Relaxed point defects in InSnS2Cl (Pnma)

Each is one defect in a periodic cell, named by the atoms that it adds and removes. Nearby atoms may have rearranged, and its site needn't be the most stable one. Unless it was free, the lattice is the bulk crystal's, which may come from another functional.

One interstitial S atom (Cl12In12S25Sn12, charge -2), relaxed in r2SCAN+rVV10:
61
Lattice="8.9585 3.8782 0 0 11.6345 0 0 -3.8782 13.9436" pbc="T T T"
In 1.443 1.074 0.729
In 1.365 4.776 0.701
S 3.274 8.722 1.188
In 0.837 8.701 1.329
S 8.822 6.78 1.542
Sn 4.834 6.698 1.64
S 8.659 10.442 1.575
Sn 4.883 10.721 1.638
S 8.789 14.778 1.591
Sn 5.129 2.94 1.679
Cl 2.891 0.85 2.83
Cl 2.756 5.036 2.832
Cl 1.791 8.706 3.804
Cl 7.143 4.925 4.162
Cl 7.125 8.643 4.156
Cl 7.246 12.606 4.171
Sn 0.205 -0.964 5.126
Sn 0.174 2.915 5.098
Sn 0.25 6.782 5.179
S 4.242 2.91 5.385
S 4.22 6.781 5.409
S 4.287 10.654 5.366
In 5.663 0.981 6.24
In 5.641 4.848 6.272
In 5.654 8.703 6.262
S 1.388 1.015 6.872
S 1.408 4.81 6.881
S 1.279 8.734 6.923
S 7.383 2.927 7.147
S 7.44 6.773 7.098
S 7.414 10.641 7.199
In 3.177 2.928 7.734
In 3.128 6.779 7.73
In 3.137 10.665 7.664
S 4.573 0.95 8.547
S 4.57 4.877 8.614
S 4.533 8.729 8.572
Sn 8.638 4.857 8.859
Sn 8.605 8.714 8.869
Sn 8.496 12.616 8.917
Cl 1.633 -0.921 9.747
Cl 1.68 2.868 9.839
Cl 1.561 6.771 9.801
Cl 6.895 10.603 10.699
Cl 6.22 2.758 11.014
Cl 6.331 6.952 11.042
Sn 4.411 0.728 11.874
Sn 4.456 9.006 11.943
S 0.408 -2.803 12.3
S 0.303 0.919 12.268
Sn 3.697 4.83 12.459
S 0.553 4.778 12.607
In 8.041 10.69 13.003
In 7.774 2.912 13.083
In 7.854 6.73 13.052
S 3.26 2.357 13.493
S 3.319 7.337 13.514
S 6.168 0.782 13.808
S 3.177 -0.949 13.926
S 6.081 4.813 13.88
S 6.233 8.945 13.877

One interstitial S atom (Cl12In12S25Sn12, charge -1, atomic moments summing to 0.7 μB), loosely relaxed in r2SCAN+rVV10:
61
Lattice="8.9585 3.8782 0 0 11.6345 0 0 -3.8782 13.9436" pbc="T T T"
In 1.449 1.072 0.716
In 1.367 4.782 0.675
In 0.839 8.696 1.334
S 3.292 8.716 1.286
S 8.827 6.79 1.544
Sn 4.886 6.71 1.569
S 8.66 10.431 1.564
Sn 4.949 10.695 1.555
S 8.82 14.784 1.61
Sn 5.013 2.936 1.772
Cl 2.994 0.842 2.759
Cl 2.839 5.048 2.756
Cl 1.808 8.676 3.797
Cl 7.127 4.921 4.168
Cl 7.102 8.645 4.164
Cl 7.232 12.605 4.175
Sn 0.197 -0.966 5.146
Sn 0.144 2.914 5.104
Sn 0.218 6.774 5.201
S 4.231 2.899 5.403
S 4.208 6.781 5.426
S 4.266 10.66 5.396
In 5.658 0.976 6.263
In 5.627 4.846 6.278
In 5.636 8.704 6.28
S 1.375 1.015 6.884
S 1.397 4.813 6.891
S 1.277 8.73 6.921
S 7.424 6.776 7.108
S 7.379 2.927 7.156
S 7.397 10.638 7.216
In 3.157 2.927 7.748
In 3.125 6.778 7.747
In 3.126 10.669 7.692
S 4.554 0.955 8.586
S 4.563 4.869 8.63
S 4.516 8.732 8.61
Sn 8.619 4.856 8.852
Sn 8.606 8.709 8.871
Sn 8.514 12.616 8.911
Cl 1.615 -0.924 9.765
Cl 1.561 6.769 9.813
Cl 1.672 2.876 9.861
Cl 6.873 10.602 10.754
Cl 6.203 2.751 11.028
Cl 6.299 6.981 11.057
Sn 4.482 0.747 11.855
Sn 4.503 9.002 11.953
Sn 3.804 4.831 12.193
S 0.41 -2.817 12.303
S 0.287 0.92 12.265
S 0.55 4.802 12.616
In 7.882 6.76 13.036
In 8.038 10.696 13.049
In 7.798 2.888 13.096
S 3.283 2.459 13.41
S 3.332 7.231 13.436
S 6.145 0.788 13.849
S 6.035 4.822 13.796
S 3.146 -0.946 13.925
S 6.201 8.943 13.934

One interstitial Sn atom (Cl12In12S24Sn13, charge +4), loosely relaxed in r2SCAN+rVV10:
61
Lattice="8.9585 3.8782 0 0 11.6345 0 0 -3.8782 13.9436" pbc="T T T"
S 5.98 8.73 0.047
S 5.94 4.873 0.103
S 5.892 12.582 0.077
In 1.49 8.717 0.193
In 1.398 1.027 0.719
In 1.39 4.794 0.707
S 8.924 10.824 1.513
S 8.928 14.387 1.507
S 8.886 6.786 1.634
Sn 4.812 6.769 1.845
Sn 4.77 10.651 1.809
Sn 4.751 2.949 1.856
Cl 2.883 0.929 2.809
Cl 2.846 4.915 2.815
Cl 2.716 8.716 2.817
Sn 0.126 8.723 3.277
Cl 6.608 12.592 3.799
Cl 7.48 4.679 4.199
Cl 7.516 8.899 4.235
Sn 0.319 2.895 4.978
S 4.355 6.805 5.363
S 4.223 10.597 5.441
S 4.194 2.944 5.466
Sn 0.266 -1.016 5.576
Sn 0.22 6.814 5.564
In 5.756 4.869 6.182
In 5.745 8.724 6.244
In 5.556 0.938 6.255
S 1.395 0.81 6.798
S 1.419 5.024 6.775
S 7.566 6.778 7.023
S 1.39 8.721 7.02
S 7.359 2.797 7.183
S 7.357 10.756 7.208
In 3.299 6.793 7.735
In 3.255 10.629 7.83
In 3.435 2.958 7.858
S 4.735 4.915 8.604
S 4.67 8.706 8.62
S 4.618 0.942 8.663
Sn 8.56 4.862 8.807
Sn 8.626 8.732 8.863
Sn 8.727 12.599 9.181
Cl 1.604 2.922 9.583
Cl 1.677 6.759 9.807
Cl 1.637 -0.97 9.87
Cl 6.15 6.776 11.011
Cl 6.128 10.683 11.047
Cl 6.265 2.905 11.079
Sn 4.423 4.813 11.867
Sn 4.249 0.974 11.985
Sn 4.173 8.735 11.952
S 0.007 4.834 12.136
S 0.135 -2.976 12.426
S 0.186 1.039 12.41
In 7.606 6.797 13.136
In 7.588 10.626 13.151
In 7.742 2.928 13.267
S 3.071 6.816 13.724
S 3.078 -0.966 13.762
S 3.109 2.877 13.785

One interstitial Sn atom (Cl12In12S24Sn13, charge +2), relaxed in r2SCAN+rVV10:
61
Lattice="8.9585 3.8782 0 0 11.6345 0 0 -3.8782 13.9436" pbc="T T T"
S 6.066 4.833 0.023
S 6.096 8.731 0.031
S 6.041 12.62 0.014
In 1.607 8.717 0.209
In 1.47 1.011 0.695
In 1.467 4.807 0.686
S 0.089 6.901 1.468
S 0.091 10.558 1.451
S 0.016 2.908 1.612
Sn 4.889 2.919 1.82
Sn 4.975 6.74 1.808
Sn 4.955 10.685 1.776
Cl 3.123 8.711 2.6
Cl 3.005 0.937 2.753
Cl 2.981 4.889 2.757
Sn 0.417 8.747 3.326
Cl 6.771 12.601 3.968
Cl 7.136 4.872 4.172
Cl 7.137 8.698 4.189
Sn 0.107 2.899 5.115
S 4.114 6.79 5.444
Sn 0.153 -0.799 5.515
S 4.114 2.924 5.477
Sn 0.148 6.608 5.486
S 4.1 10.64 5.468
In 5.525 0.955 6.277
In 5.571 4.871 6.253
In 5.559 8.711 6.266
S 1.297 0.979 6.972
S 1.298 4.85 6.973
S 1.26 8.734 6.951
S 7.365 6.773 7.119
S 7.27 2.898 7.241
S 7.264 10.675 7.212
In 3.194 2.924 7.841
In 3.118 6.802 7.806
In 3.117 10.648 7.829
S 4.548 4.882 8.643
S 4.536 8.72 8.643
S 4.527 0.956 8.653
Sn 8.493 4.88 8.939
Sn 8.485 8.698 8.934
Sn 8.569 12.604 9.007
Cl 1.542 2.908 9.781
Cl 1.546 6.789 9.832
Cl 1.532 -0.974 9.853
Cl 6.245 6.776 11.002
Cl 6.268 10.671 10.99
Cl 6.322 2.904 11.056
Sn 4.333 0.949 11.948
Sn 4.484 4.819 11.874
Sn 4.278 8.751 11.944
S 0.147 4.835 12.135
S 0.275 -2.93 12.369
S 0.285 0.998 12.359
In 7.762 6.786 13.128
In 7.758 10.659 13.104
In 7.852 2.913 13.234
S 3.242 2.856 13.724
S 3.219 6.822 13.691
S 3.181 -0.969 13.752

One interstitial Sn atom (Cl12In12S24Sn13, charge +3, atomic moments summing to 0.7 μB), loosely relaxed in r2SCAN+rVV10:
61
Lattice="8.9585 3.8782 0 0 11.6345 0 0 -3.8782 13.9436" pbc="T T T"
S 5.986 8.728 0.042
S 5.957 4.856 0.068
S 5.92 12.602 0.051
In 1.507 8.716 0.204
In 1.396 1.025 0.695
In 1.387 4.794 0.685
S 8.931 10.792 1.474
S 8.941 14.419 1.464
S 8.891 6.785 1.618
Sn 4.774 2.94 1.839
Sn 4.824 6.763 1.84
Sn 4.794 10.658 1.791
Cl 2.844 8.712 2.705
Cl 2.89 0.933 2.784
Cl 2.849 4.911 2.794
Sn 0.135 8.729 3.264
Cl 6.598 12.584 3.816
Cl 7.362 4.784 4.189
Cl 7.378 8.784 4.223
Sn 0.244 2.888 5.043
S 4.292 6.801 5.404
S 4.205 2.935 5.463
Sn 0.285 6.725 5.533
S 4.192 10.621 5.469
Sn 0.33 -0.921 5.556
In 5.719 4.862 6.211
In 5.704 8.728 6.249
In 5.583 0.95 6.272
S 1.407 0.908 6.922
S 1.416 4.93 6.905
S 1.395 8.723 7.005
S 7.518 6.771 7.087
S 7.389 2.832 7.179
S 7.375 10.732 7.182
In 3.333 2.943 7.834
In 3.281 6.788 7.785
In 3.254 10.644 7.859
S 4.696 4.875 8.619
S 4.67 8.711 8.634
S 4.622 0.972 8.662
Sn 8.552 4.873 8.875
Sn 8.597 8.719 8.908
Sn 8.706 12.602 9.106
Cl 1.602 2.925 9.701
Cl 1.67 6.781 9.836
Cl 1.642 -0.985 9.883
Cl 6.162 6.773 11.007
Cl 6.169 10.682 11.015
Cl 6.261 2.904 11.076
Sn 4.413 4.813 11.869
Sn 4.197 8.745 11.942
Sn 4.262 0.966 11.962
S 0.038 4.837 12.133
S 0.157 -2.951 12.389
S 0.187 1.019 12.376
In 7.634 6.793 13.124
In 7.624 10.644 13.123
In 7.748 2.921 13.254
S 3.095 6.82 13.696
S 3.089 -0.967 13.753
S 3.129 2.865 13.752

One interstitial Sn atom (Cl12In12S24Sn13, charge +1, atomic moments summing to 0.6 μB), relaxed in r2SCAN+rVV10:
61
Lattice="8.9585 3.8782 0 0 11.6345 0 0 -3.8782 13.9436" pbc="T T T"
S 6.085 4.824 0.015
S 6.112 8.736 0.017
S 6.06 12.623 0.01
In 1.605 8.711 0.233
In 1.456 1.012 0.702
In 1.454 4.807 0.685
S 0.06 6.873 1.481
S 0.065 10.582 1.466
S 8.941 6.784 1.604
Sn 4.9 2.923 1.811
Sn 4.986 6.736 1.784
Sn 4.959 10.672 1.751
Cl 3.114 8.7 2.621
Cl 3.015 0.936 2.754
Cl 3.015 4.893 2.757
Sn 0.36 8.743 3.319
Cl 6.725 12.6 3.901
Cl 7.1 4.874 4.158
Cl 7.128 8.704 4.19
Sn 0.108 2.898 5.16
S 4.095 6.784 5.449
Sn 0.176 -0.791 5.519
S 4.096 2.928 5.475
Sn 0.146 6.627 5.508
S 4.078 10.631 5.472
In 5.522 0.957 6.261
In 5.564 4.866 6.254
In 5.549 8.702 6.262
S 1.315 1.011 7.007
S 1.278 4.851 6.977
S 1.252 8.747 6.96
S 7.345 6.774 7.13
S 7.276 2.908 7.24
S 7.26 10.678 7.236
In 3.114 6.785 7.813
In 3.14 10.645 7.847
In 3.195 2.895 7.852
S 4.543 4.864 8.643
S 4.538 8.7 8.648
S 4.552 0.942 8.668
Sn 8.511 4.872 8.984
Sn 8.458 8.693 8.971
Sn 8.51 12.608 8.991
Cl 1.574 2.929 9.814
Cl 1.538 6.791 9.822
Cl 1.558 -0.964 9.854
Cl 6.335 2.904 11.045
Cl 6.278 6.792 10.985
Cl 6.324 10.674 10.968
Sn 4.462 4.837 11.897
Sn 4.324 0.953 11.954
Sn 4.275 8.774 11.97
S 0.166 4.837 12.115
S 0.292 -2.932 12.349
S 0.288 0.987 12.317
In 7.786 6.786 13.102
In 7.783 10.654 13.094
In 7.865 2.908 13.205
S 3.276 2.852 13.687
S 3.233 6.834 13.672
S 3.179 -0.972 13.759

One interstitial In atom (Cl12In13S24Sn12, charge +3), relaxed in r2SCAN+rVV10:
61
Lattice="8.9585 3.8782 0 0 11.6345 0 0 -3.8782 13.9436" pbc="T T T"
S 5.993 8.725 0.046
S 5.959 4.868 0.086
S 5.915 12.592 0.08
In 1.485 8.717 0.242
In 1.389 1.014 0.714
In 1.375 4.806 0.701
S 8.932 10.786 1.493
S 8.942 14.426 1.485
S 8.887 6.784 1.619
Sn 4.775 2.944 1.84
Sn 4.818 6.771 1.839
Sn 4.79 10.654 1.813
Cl 2.901 0.931 2.793
Cl 2.853 4.913 2.799
Cl 2.763 8.711 2.759
In 0.126 8.727 3.271
Cl 6.598 12.6 3.832
Cl 7.412 4.738 4.194
Cl 7.444 8.843 4.231
Sn 0.279 2.892 5
S 4.321 6.804 5.383
Sn 0.296 -1.028 5.546
S 4.172 2.941 5.466
Sn 0.248 6.826 5.531
S 4.191 10.601 5.454
In 5.558 0.941 6.248
In 5.731 4.859 6.188
In 5.725 8.731 6.236
S 1.375 0.824 6.818
S 1.396 5.01 6.803
S 7.544 6.775 7.05
S 1.399 8.723 7.069
S 7.367 2.808 7.165
S 7.362 10.751 7.185
In 3.386 2.953 7.846
In 3.286 6.801 7.761
In 3.247 10.625 7.847
S 4.713 4.9 8.606
S 4.689 8.71 8.624
S 4.609 0.952 8.654
Sn 8.546 4.852 8.812
Sn 8.59 8.731 8.852
Sn 8.719 12.598 9.181
Cl 1.586 2.922 9.605
Cl 1.682 6.758 9.831
Cl 1.647 -0.965 9.887
Cl 6.166 6.773 11.028
Cl 6.161 10.683 11.048
Cl 6.262 2.902 11.073
Sn 4.408 4.818 11.892
Sn 4.257 0.965 11.989
Sn 4.192 8.739 11.975
S 0.045 4.836 12.145
S 0.16 -2.956 12.399
S 0.199 1.024 12.382
In 7.648 6.794 13.144
In 7.755 2.928 13.248
In 7.634 10.635 13.152
S 3.095 6.809 13.715
S 3.086 -0.966 13.76
S 3.125 2.878 13.764

One interstitial In atom (Cl12In13S24Sn12, charge +1), relaxed in r2SCAN+rVV10:
61
Lattice="8.9585 3.8782 0 0 11.6345 0 0 -3.8782 13.9436" pbc="T T T"
S 6.122 8.737 0.005
S 6.124 12.596 -0.001
In 1.454 0.978 0.618
In 1.462 8.7 0.584
In 1.451 4.848 0.708
S 0.035 2.894 1.547
S 0.028 6.805 1.533
S 0.077 10.65 1.545
Sn 5.046 2.952 1.746
Sn 5.179 10.664 1.656
Sn 5.069 6.705 1.753
Cl 3.126 8.564 2.635
Cl 3.079 1.092 2.697
Cl 3.072 4.844 2.714
In 2.048 10.594 3.982
Cl 6.918 4.96 4.105
Cl 7.154 8.726 4.169
Cl 7.017 12.55 4.183
Sn 0.107 2.891 5.116
Sn 0.06 6.821 5.114
S 4.154 2.891 5.438
S 4.099 6.845 5.403
S 4.271 10.641 5.45
Sn 8.548 2.993 5.497
In 5.465 4.904 6.296
In 5.633 8.653 6.341
In 5.569 0.997 6.383
S 1.237 4.839 6.804
S 1.216 0.932 6.865
S 1.163 8.824 6.853
S 7.331 6.738 7.096
S 7.33 10.669 7.135
S 7.041 2.93 7.612
In 3.036 2.927 7.733
In 2.979 6.838 7.695
In 2.996 10.645 7.732
S 4.369 0.932 8.641
S 4.37 4.92 8.612
S 4.426 8.737 8.613
Sn 8.532 8.729 8.846
Sn 8.541 4.88 8.979
Sn 8.479 12.59 8.961
Cl 1.46 -0.983 9.803
Cl 1.532 2.941 9.791
Cl 1.482 6.766 9.755
Cl 6.313 6.78 11.036
Cl 6.285 2.92 11.087
Cl 6.301 10.632 11.052
Sn 4.282 0.959 11.991
Sn 4.341 4.839 11.976
Sn 4.341 8.715 11.973
S 0.331 4.847 12.245
S 0.334 -2.914 12.264
S 0.371 0.959 12.303
In 7.917 2.908 13.141
In 7.921 6.775 13.109
In 7.911 10.665 13.121
S 3.25 2.887 13.738
S 3.237 -0.982 13.755
S 3.24 6.784 13.781
S 6.113 0.953 13.932

One interstitial In atom (Cl12In13S24Sn12, charge +2, atomic moments summing to 0.7 μB), relaxed in r2SCAN+rVV10:
61
Lattice="8.9585 3.8782 0 0 11.6345 0 0 -3.8782 13.9436" pbc="T T T"
S 5.993 8.719 0.039
S 5.967 4.859 0.064
S 5.928 12.605 0.072
In 1.491 8.715 0.274
In 1.385 1.017 0.692
In 1.37 4.804 0.689
S 8.925 10.767 1.475
S 8.939 14.445 1.465
S 8.888 6.783 1.613
Sn 4.783 2.935 1.842
Sn 4.816 6.77 1.841
Sn 4.793 10.641 1.797
Cl 2.829 8.7 2.696
Cl 2.906 0.933 2.77
Cl 2.846 4.914 2.789
In 0.047 8.735 3.279
Cl 6.492 12.563 3.774
Cl 7.323 4.821 4.18
Cl 7.31 8.746 4.203
Sn 0.217 2.891 5.082
S 4.274 6.792 5.43
Sn 0.427 -0.938 5.472
S 4.203 2.94 5.453
Sn 0.363 6.744 5.461
S 4.16 10.63 5.49
In 5.597 0.961 6.247
In 5.715 4.848 6.218
In 5.69 8.737 6.238
S 1.417 0.957 6.962
S 1.424 4.895 6.952
S 1.421 8.716 7.006
S 7.446 2.83 7.106
S 7.5 6.772 7.114
S 7.404 10.739 7.105
In 3.269 2.933 7.814
In 3.287 6.783 7.817
In 3.272 10.661 7.89
S 4.69 4.846 8.619
S 4.695 8.717 8.635
S 4.644 0.997 8.651
Sn 8.57 4.866 8.877
Sn 8.607 8.725 8.907
Sn 8.652 12.6 9.011
Cl 1.591 2.926 9.767
Cl 1.65 -0.992 9.878
Cl 1.681 6.794 9.851
Cl 6.175 6.773 11.028
Cl 6.185 10.682 11.033
Cl 6.256 2.898 11.075
Sn 4.396 4.815 11.886
Sn 4.27 0.963 11.97
Sn 4.21 8.747 11.976
S 0.061 4.843 12.161
S 0.175 -2.938 12.375
S 0.193 1.006 12.366
In 7.663 6.791 13.142
In 7.656 10.655 13.139
In 7.754 2.915 13.244
S 3.132 2.869 13.745
S 3.1 6.809 13.69
S 3.09 -0.964 13.755

Cl in place of one S atom (Cl13In12S23Sn12, charge +1), relaxed in r2SCAN+rVV10:
60
Lattice="8.9585 3.8782 0 0 11.6345 0 0 -3.8782 13.9436" pbc="T T T"
S 5.89 4.829 0.145
S 5.975 8.713 0.066
S 5.856 12.644 0.134
In 1.275 0.964 0.683
In 1.273 8.727 0.678
In 1.353 4.858 0.814
S 8.844 6.824 1.568
S 8.829 10.636 1.57
S 8.827 14.54 1.574
Sn 4.766 2.904 1.936
Sn 4.726 6.801 1.924
Sn 4.701 10.666 1.909
Cl 2.828 0.953 2.787
Cl 2.8 8.726 2.802
Cl 2.846 4.873 2.895
Cl 7.291 4.852 4.131
Cl 7.279 12.601 4.137
Cl 7.284 8.73 4.153
Sn 0.288 -0.979 5.089
Sn 0.294 2.915 5.107
Sn 0.288 6.789 5.125
S 4.324 2.898 5.365
S 4.329 6.792 5.367
S 4.319 10.66 5.365
In 5.729 0.96 6.234
In 5.728 4.845 6.221
In 5.732 8.732 6.241
S 1.439 0.972 6.839
S 1.442 4.853 6.859
S 1.438 8.731 6.859
S 7.519 2.907 7.065
S 7.521 6.779 7.072
S 7.516 10.662 7.086
In 3.227 2.908 7.705
In 3.224 6.793 7.702
In 3.225 10.665 7.707
S 4.636 0.973 8.573
S 4.636 4.852 8.566
S 4.633 8.728 8.58
Sn 8.642 4.841 8.77
Sn 8.675 8.72 8.84
Sn 8.668 12.61 8.833
Cl 1.676 -0.967 9.795
Cl 1.669 2.908 9.789
Cl 1.667 6.782 9.8
Cl 6.213 2.91 11.13
Cl 6.151 6.786 11.147
Cl 6.128 10.665 11.139
Sn 4.218 0.965 12.042
Sn 4.243 4.84 12.009
Sn 4.176 8.736 12.027
S 0.123 -2.875 12.33
Cl 0.144 0.983 12.321
S 0.098 4.81 12.331
In 7.694 10.671 13.217
In 7.593 2.81 13.308
In 7.57 6.89 13.32
S 3.026 -0.933 13.844
S 3.035 2.894 13.829
S 3.053 6.76 13.789

Cl in place of one Sn atom (Cl13In12S24Sn11, charge -1), loosely relaxed in r2SCAN+rVV10:
60
Lattice="8.9585 3.8782 0 0 11.6345 0 0 -3.8782 13.9436" pbc="T T T"
S 5.926 4.857 0.111
S 5.907 8.72 0.124
S 5.887 12.604 0.104
In 1.252 0.958 0.673
In 1.255 4.864 0.707
In 1.25 8.716 0.711
S 8.828 6.786 1.563
S 8.795 10.669 1.608
S 8.802 14.538 1.579
Sn 4.76 2.914 1.837
Sn 4.763 6.791 1.849
Sn 4.76 10.658 1.834
Cl 2.803 0.966 2.756
Cl 2.807 4.85 2.795
Cl 2.815 8.724 2.794
Cl 7.279 4.951 4.063
Cl 7.24 8.66 4.086
Cl 7.161 12.581 4.082
Sn 0.221 -0.935 5.126
Sn 0.126 6.754 5.12
Sn 0.234 2.918 5.187
S 4.244 2.888 5.342
S 4.307 6.797 5.448
S 4.194 10.649 5.45
In 5.723 0.968 6.237
In 5.74 4.806 6.188
In 5.715 8.747 6.263
S 1.416 0.927 6.86
S 7.426 2.996 6.94
S 1.451 4.928 6.89
S 7.375 10.568 6.996
S 1.302 8.735 7.075
S 7.508 6.791 7.156
In 3.221 2.914 7.692
In 3.304 6.716 7.851
In 3.282 10.736 7.853
S 4.703 1.053 8.576
S 4.722 4.771 8.567
S 4.616 8.726 8.638
Cl 0.174 8.717 8.749
Sn 8.641 4.693 8.822
Sn 8.716 8.864 8.882
Cl 1.593 2.91 9.721
Cl 1.97 -0.651 9.999
Cl 1.996 6.467 10.026
Cl 6.207 2.901 11.12
Cl 6.107 6.776 11.133
Cl 6.104 10.677 11.133
Sn 4.196 0.986 12.028
Sn 4.206 4.82 12.016
Sn 4.158 8.731 12.023
S 0.152 -2.913 12.289
S 0.13 1.002 12.338
S 0.098 4.827 12.342
In 7.721 2.908 13.191
In 7.66 6.781 13.243
In 7.693 10.68 13.201
S 3.042 -0.95 13.782
S 3.023 2.908 13.83
S 3.038 6.759 13.783

Cl in place of one Sn atom (Cl13In12S24Sn11, charge -3), loosely relaxed in r2SCAN+rVV10:
60
Lattice="8.9585 3.8782 0 0 11.6345 0 0 -3.8782 13.9436" pbc="T T T"
S 5.947 4.847 0.11
S 5.888 8.705 0.07
S 5.887 12.577 0.126
In 1.29 4.891 0.707
In 1.282 8.706 0.655
In 1.26 0.958 0.781
S 8.857 6.829 1.603
S 8.807 10.683 1.588
S 8.813 14.503 1.577
Sn 4.773 6.826 1.827
Sn 4.838 10.607 1.773
Sn 4.771 2.907 1.884
Cl 2.809 1.016 2.811
Cl 2.832 4.792 2.815
Cl 2.814 8.686 2.783
Cl 6.963 8.555 3.813
Cl 7.331 4.97 4.02
Cl 7.323 12.686 4.117
Sn 0.355 -1.098 5.143
Sn 0.052 2.954 5.096
Sn 0.636 6.707 5.202
S 4.258 10.766 5.328
S 4.361 2.93 5.438
S 4.271 6.655 5.429
In 5.64 8.711 6.022
In 5.887 4.821 6.234
In 5.853 0.964 6.287
S 1.491 8.688 6.651
S 7.408 10.468 6.69
S 1.437 1.093 6.792
S 7.553 2.975 7.043
S 7.425 6.799 7.062
S 1.443 5.086 7.184
In 3.19 10.681 7.64
In 3.23 2.908 7.748
In 3.279 6.776 7.828
S 4.658 0.935 8.547
S 4.658 8.779 8.473
S 4.739 4.792 8.623
Sn 8.74 4.782 8.806
Sn 8.316 9.487 8.94
Cl 8.497 11.884 9.412
Cl 1.691 -0.896 9.7
Cl 1.837 2.87 9.891
Cl 2.373 6.671 10.333
Cl 6.243 2.81 11.108
Cl 6.056 6.782 11.108
Cl 6.032 10.618 11.241
Sn 4.137 4.898 11.529
Sn 4.204 1.023 12.047
Sn 4.053 8.744 12.103
S 0.128 0.978 12.329
S 0.077 4.821 12.312
S 0.237 -2.87 12.419
In 7.714 2.923 13.242
In 7.648 6.755 13.244
In 7.739 10.701 13.189
S 3.067 -0.94 13.837
S 3.003 2.861 13.81
S 3.039 6.748 13.794

Cl in place of one Sn atom (Cl13In12S24Sn11, charge -5), relaxed in r2SCAN+rVV10:
60
Lattice="8.9585 3.8782 0 0 11.6345 0 0 -3.8782 13.9436" pbc="T T T"
S 3.039 6.897 0.041
S 6.006 5.099 0.097
S 5.982 8.757 0.119
S 5.831 12.468 0.094
In 1.362 4.88 0.779
In 1.145 8.727 0.799
In 0.968 0.886 1.04
S 8.789 6.909 1.641
S 8.732 10.614 1.567
Sn 5.681 2.928 1.668
S 8.577 14.454 1.673
Sn 4.835 10.691 1.792
Sn 4.783 6.796 1.932
Cl 2.74 0.987 2.759
Cl 2.825 4.935 2.877
Cl 2.546 8.721 2.973
Cl 7.311 4.936 4.016
Cl 7.188 8.607 3.975
Cl 7.274 12.559 4.094
Sn 0.391 -1.11 5.136
Sn 0.217 2.942 5.132
Sn 0.505 6.778 5.103
S 4.36 2.881 5.332
S 4.376 6.714 5.329
S 4.314 10.702 5.351
In 5.766 8.706 6.114
In 5.861 4.791 6.2
In 5.834 0.955 6.28
S 1.46 8.638 6.741
S 1.444 0.95 6.751
S 7.482 10.529 6.827
S 1.442 4.932 6.889
S 7.529 2.913 6.995
S 7.508 6.735 7.059
In 3.242 2.931 7.635
In 3.267 6.753 7.639
In 3.227 10.613 7.658
S 4.604 0.975 8.499
S 4.715 4.809 8.506
S 4.681 8.687 8.456
Sn 8.728 4.769 8.782
Sn 8.596 9.457 9.021
Cl 1.699 -0.978 9.69
Cl 1.694 2.831 9.658
Cl 8.051 11.856 9.745
Cl 2.047 6.602 9.919
Cl 5.169 10.595 11.009
Cl 6.401 2.957 11.098
Cl 6.171 6.754 11.109
Sn 4.073 1.05 12.149
Sn 4.193 4.873 12.161
Sn 3.496 8.864 12.209
S 0.417 4.646 12.323
S 0.298 1.005 12.355
In 7.747 10.753 12.455
S 0.673 -2.702 12.552
In 7.737 6.812 13.132
In 7.862 2.957 13.165
S 3.281 -0.739 13.931
S 2.971 6.626 13.936

Cl in place of one Sn atom (Cl13In12S24Sn11, charge -2, atomic moments summing to 0.7 μB), relaxed in r2SCAN+rVV10:
60
Lattice="8.9585 3.8782 0 0 11.6345 0 0 -3.8782 13.9436" pbc="T T T"
S 5.956 4.835 0.111
S 5.928 8.695 0.094
S 5.913 12.588 0.112
In 1.293 0.941 0.737
In 1.291 4.866 0.708
In 1.294 8.691 0.678
S 8.867 6.789 1.589
S 8.823 10.663 1.605
S 8.855 14.507 1.596
Sn 4.775 6.798 1.827
Sn 4.844 10.62 1.781
Sn 4.759 2.899 1.869
Cl 2.829 0.988 2.789
Cl 2.828 4.799 2.811
Cl 2.843 8.698 2.779
Cl 6.977 8.552 3.865
Cl 7.272 4.975 4.011
Cl 7.276 12.67 4.11
Sn 8.925 6.853 5.006
Sn 0.26 -1.025 5.161
Sn 0.514 6.727 5.211
S 4.287 2.942 5.41
S 4.199 10.725 5.355
S 4.201 6.695 5.459
In 5.609 8.699 6.084
In 5.773 0.984 6.238
In 5.818 4.836 6.236
S 1.343 8.761 6.617
S 7.353 10.489 6.739
S 1.404 1.049 6.762
S 7.488 2.983 7.023
S 7.418 6.81 7.051
S 1.426 5.163 7.183
In 3.224 2.897 7.742
In 3.175 10.742 7.687
In 3.343 6.693 7.928
S 4.675 0.96 8.548
S 4.575 8.784 8.512
S 4.771 4.729 8.629
Sn 8.719 4.825 8.802
Sn 8.424 9.537 8.945
Cl 8.834 11.972 9.196
Cl 1.706 -0.835 9.736
Cl 1.744 2.879 9.796
Cl 2.426 6.591 10.392
Cl 6.274 2.803 11.105
Cl 6.08 6.771 11.121
Cl 6.125 10.664 11.174
Sn 4.217 4.842 11.754
Sn 4.231 0.983 12.048
Sn 4.107 8.712 12.054
S 0.147 0.976 12.331
S 0.113 4.813 12.332
S 0.223 -2.917 12.385
In 7.743 2.899 13.217
In 7.681 6.758 13.247
In 7.734 10.669 13.22
S 3.067 -0.952 13.816
S 3.02 2.857 13.812
S 3.081 6.745 13.778
